Relaxed surfaces of Y2HfS5 (Pnma)

Miller indices refer to the conventional cell with roughly a = 11.5 Å, b = 7.7 Å, c = 7.2 Å. A slab's termination, or an adsorbate's site, needn't be the most stable one. Unless it was free, the lattice is the bulk crystal's, which may come from another functional.

A (001) slab (8 Hf, 40 S and 16 Y atoms), relaxed in r2SCAN+rVV10:
64
Lattice="7.7156 0 0 0 11.4857 0 0 0 28.8695" pbc="T T F"
S 5.787 2.321 7.554
S 0.103 10.292 7.686
S 3.755 10.292 7.686
S 1.929 2.183 7.831
S 5.787 5.905 8.335
S 1.929 5.874 8.49
Hf 5.787 0.005 8.551
Y 3.889 7.762 8.909
Y 7.684 7.762 8.909
Y 3.88 3.593 9.02
Y 7.693 3.593 9.02
Hf 1.929 0.087 9.279
S 4.096 1.033 10.184
S 7.477 1.033 10.184
S 1.929 9.12 10.323
S 5.787 9.37 10.284
S 1.929 3.543 11.163
S 5.787 3.67 11.384
S 4.059 6.715 11.423
S 7.515 6.715 11.423
S 1.929 0.073 12.208
Hf 1.929 5.817 12.316
Y 0.016 9.459 12.397
Y 3.841 9.459 12.397
Y 3.862 2.079 12.735
Y 7.712 2.079 12.735
S 5.787 11.479 13.007
Hf 5.787 5.668 13.16
S 0.254 4.658 13.86
S 3.604 4.658 13.86
S 1.929 7.867 13.89
S 5.787 8.114 13.935
S 5.787 2.371 14.935
S 1.929 2.124 14.98
S 0.254 10.401 15.009
S 3.604 10.401 15.009
Hf 5.787 11.411 15.71
S 5.787 5.736 15.863
Y 3.862 7.822 16.135
Y 7.712 7.822 16.135
Y 0.016 3.716 16.472
Y 3.841 3.716 16.472
Hf 1.929 0.074 16.553
S 1.929 5.816 16.662
S 4.059 0.972 17.446
S 7.515 0.972 17.446
S 5.787 9.413 17.486
S 1.929 9.285 17.707
S 1.929 3.378 18.546
S 5.787 3.627 18.585
S 4.096 6.776 18.685
S 7.477 6.776 18.685
Hf 1.929 5.83 19.59
Y 3.88 9.336 19.849
Y 7.693 9.336 19.849
Y 3.889 2.02 19.961
Y 7.684 2.02 19.961
Hf 5.787 5.748 20.318
S 1.929 0.131 20.379
S 5.787 0.162 20.535
S 1.929 7.926 21.038
S 0.103 4.549 21.183
S 3.755 4.549 21.183
S 5.787 8.064 21.316

A (011) slab (8 Hf, 40 S and 16 Y atoms), relaxed in r2SCAN+rVV10:
64
Lattice="10.5738 0 0 0 11.4857 0 0 0 25.5777" pbc="T T F"
Y 2.018 2.283 8.009
Y 7.305 3.46 8.009
S 6.601 0.93 8.052
S 9.744 2.173 8.068
S 4.457 3.57 8.068
S 1.314 4.812 8.052
S 5.45 6.787 8.923
S 0.163 10.442 8.923
S 3.339 0.036 8.983
S 8.626 5.707 8.983
Hf 8.525 0.125 9.393
Hf 3.238 5.618 9.393
S 2.579 8.077 9.713
S 7.866 9.152 9.713
Y 10.28 7.808 10.018
Y 4.993 9.421 10.018
Y 4.846 1.935 10.325
Y 10.133 3.808 10.325
S 2.008 2.382 10.618
S 7.295 3.361 10.618
Hf 6.687 5.868 10.944
Hf 1.401 11.361 10.944
S 6.638 0.065 11.252
S 9.691 1.123 11.296
S 4.405 4.62 11.296
S 1.351 5.678 11.252
S 8.74 6.742 12.08
S 3.453 10.487 12.08
S 5.511 7.822 12.247
S 0.224 9.406 12.247
Y 2.56 7.799 12.522
Y 7.847 9.429 12.522
Y 7.67 2.056 13.056
Y 2.383 3.687 13.056
S 4.719 2.079 13.331
S 10.006 3.664 13.331
S 1.491 0.999 13.497
S 6.778 4.744 13.497
S 3.593 5.808 14.326
S 0.539 6.866 14.281
S 5.826 10.363 14.281
S 8.88 11.421 14.326
Hf 3.543 0.125 14.634
Hf 8.83 5.618 14.634
S 8.222 8.125 14.96
S 2.936 9.104 14.96
Y 5.384 7.678 15.252
Y 0.097 9.551 15.252
Y 10.524 2.065 15.56
Y 5.237 3.678 15.56
S 7.651 2.334 15.865
S 2.365 3.409 15.865
Hf 1.706 5.868 16.185
Hf 6.993 11.36 16.185
S 6.891 5.779 16.595
S 1.605 11.45 16.595
S 4.78 1.044 16.654
S 10.067 4.699 16.654
S 3.63 6.673 17.525
S 0.486 7.916 17.509
S 5.773 9.313 17.509
S 8.916 10.555 17.525
Y 8.212 8.026 17.568
Y 2.926 9.203 17.568

A (103) slab (20 Hf, 100 S and 40 Y atoms), relaxed in r2SCAN+rVV10 with the first 64 atoms held:
160
Lattice="7.7156 0 0 0 35.2076 0 0 0 27.9189" pbc="T T F"
Hf 5.787 5.444 12.35
Y 0.019 9.27 12.424
Y 3.839 9.27 12.424
S 1.929 14.809 12.367
Hf 1.929 23.177 12.377
S 1.929 11.358 12.647
S 5.787 15.073 12.583
S 5.787 20.941 12.584
S 5.787 28.884 12.631
S 1.929 20.612 12.675
S 0.281 4.338 12.756
S 3.576 4.338 12.756
Y 0.019 26.804 12.756
Y 3.839 26.804 12.756
S 0.281 33.663 12.828
S 3.576 33.663 12.828
S 4.139 24.027 13.193
S 7.434 24.027 13.193
S 5.787 1.87 13.346
S 4.139 18.144 13.266
S 7.434 18.144 13.266
Y 3.877 30.885 13.265
Y 7.697 30.885 13.265
S 1.929 1.541 13.437
S 1.929 7.409 13.439
S 5.787 11.124 13.374
S 1.929 28.806 13.39
Y 3.877 13.211 13.598
Y 7.697 13.211 13.598
Hf 5.787 34.512 13.644
S 5.787 7.673 13.654
Hf 1.929 17.038 13.671
Hf 5.787 16.685 14.709
S 1.929 26.05 14.726
Hf 1.929 34.418 14.736
Y 0.019 20.511 14.782
Y 3.839 20.511 14.782
S 5.787 26.314 14.941
S 5.787 32.182 14.943
S 5.787 4.917 14.99
S 1.929 22.599 15.006
S 1.929 31.853 15.034
Y 0.019 2.838 15.115
Y 3.839 2.838 15.115
S 0.281 15.579 15.114
S 3.576 15.579 15.114
S 0.281 9.696 15.187
S 3.576 9.696 15.187
S 4.139 0.06 15.552
S 7.434 0.06 15.552
Y 3.877 6.918 15.624
Y 7.697 6.918 15.624
S 4.139 29.385 15.624
S 7.434 29.385 15.624
S 1.929 4.839 15.749
S 5.787 13.111 15.705
S 5.787 22.365 15.732
S 1.929 12.782 15.796
S 1.929 18.65 15.797
Hf 5.787 10.546 16.003
S 5.787 18.914 16.013
Y 3.877 24.452 15.956
Y 7.697 24.452 15.956
Hf 1.929 28.279 16.03
S 1.929 7.576 7.309
S 1.929 27.754 7.573
S 1.929 24.209 7.692
S 0.133 11.322 7.908
S 3.725 11.322 7.908
S 5.787 24.184 7.9
S 5.787 27.834 7.892
Y 0.047 22.269 8.007
Y 3.811 22.269 8.007
S 3.966 31.091 8.437
S 7.607 31.091 8.437
S 5.787 14.6 8.539
S 1.929 20.386 8.497
Y 0.135 8.731 8.66
Y 3.723 8.731 8.66
S 5.787 20.596 8.697
S 1.929 14.465 8.808
Y 0.026 26.228 8.801
Y 3.831 26.228 8.801
Hf 5.787 12.187 9.046
Hf 1.929 29.75 9.05
Hf 1.929 12.162 9.784
Hf 5.787 29.501 9.773
S 1.929 3.589 9.905
S 1.929 35.156 9.943
S 5.787 17.651 10.163
Y 0.066 33.217 10.178
Y 3.791 33.217 10.178
S 5.787 3.694 10.311
S 1.929 9.549 10.345
S 5.787 9.714 10.261
Y 3.915 15.45 10.343
Y 7.659 15.45 10.343
S 0.255 22.52 10.535
S 3.603 22.52 10.535
S 0.247 28.426 10.471
S 3.611 28.426 10.471
S 5.787 35.149 10.596
S 4.046 6.834 10.706
S 7.527 6.834 10.706
S 1.929 17.596 10.811
Y 3.915 19.574 10.773
Y 7.659 19.574 10.773
S 4.116 12.751 10.881
S 7.458 12.751 10.881
S 5.787 25.764 10.895
Y 0.02 2.128 11.147
Y 3.838 2.128 11.147
S 1.929 25.567 11.071
S 1.929 31.396 11.179
Hf 1.929 5.663 11.339
S 5.787 31.661 11.291
Hf 5.787 23.248 11.431
S 1.929 1.945 17.022
Hf 1.929 10.344 17.018
S 5.787 2.182 17.114
S 5.787 8.163 17.058
Hf 5.787 28.081 17.053
Y 3.88 31.567 17.22
Y 7.694 31.567 17.22
S 1.929 7.912 17.404
Y 0.072 14.029 17.354
Y 3.786 14.029 17.354
S 0.247 20.919 17.505
S 3.61 20.919 17.505
S 0.183 26.853 17.648
S 3.675 26.853 17.648
S 5.787 16.023 17.739
S 1.929 33.693 17.876
S 3.993 11.392 18.04
S 7.581 11.392 18.04
Y 0.042 18.163 18.025
Y 3.816 18.163 18.025
S 5.787 24.134 18.036
S 1.929 23.972 18.106
S 1.929 29.988 18.062
Y 3.905 0.363 18.208
Y 7.668 0.363 18.208
S 4.039 5.283 18.238
S 7.535 5.283 18.238
S 1.929 15.793 18.331
Hf 1.929 4.02 18.366
S 5.787 33.668 18.423
S 5.787 30.101 18.498
Hf 5.787 21.5 18.629
Hf 5.787 3.668 19.011
Hf 1.929 21.46 19.324
S 5.787 19.198 19.567
Y 3.992 24.951 19.715
Y 7.582 24.951 19.715
S 1.929 19.035 19.804
S 0.107 2.447 19.904
S 3.751 2.447 19.904
S 3.981 22.358 20.472
S 7.592 22.358 20.472
S 5.787 26.118 21.055
